Relaxed surfaces of CsCu2VSe4 (Ama2)

Miller indices refer to the conventional cell with roughly a = 7.7 Å, b = 20.0 Å, c = 5.6 Å. A slab's termination, or an adsorbate's site, needn't be the most stable one. Unless it was free, the lattice is the bulk crystal's, which may come from another functional.

A (010) slab (4 Cs, 8 Cu, 16 Se and 4 V atoms), relaxed in r2SCAN:
32
Lattice="5.6194 0 0 0 7.7757 0 0 0 33.9672" pbc="T T F"
Se 2.885 1.944 8.167
Cs 2.741 5.832 8.574
Se 5.53 0.045 10.013
Cu 1.389 1.944 10.027
V 4.193 1.944 10.025
Se 5.53 3.843 10.013
Cu 4.267 0.003 12.048
Se 2.842 1.944 11.957
Cu 4.267 3.885 12.048
Se 2.845 5.832 12.146
Se 5.531 3.937 14.083
Cu 1.381 5.832 14.056
V 4.201 5.832 14.063
Se 5.531 7.727 14.083
Cs 2.817 1.944 15.692
Se 2.871 5.832 15.925
Se 0.061 1.944 18.043
Cs 0.007 5.832 18.275
Se 2.721 0.049 19.884
V 1.391 1.944 19.904
Cu 4.191 1.944 19.911
Se 2.721 3.839 19.884
Se 0.036 1.944 21.822
Cu 1.457 3.891 21.92
Cu 1.457 7.773 21.92
Se 0.033 5.832 22.01
V 1.383 5.832 23.943
Cu 4.199 5.832 23.94
Se 2.72 3.933 23.954
Se 2.72 7.731 23.954
Cs 5.551 1.944 25.394
Se 0.075 5.832 25.801
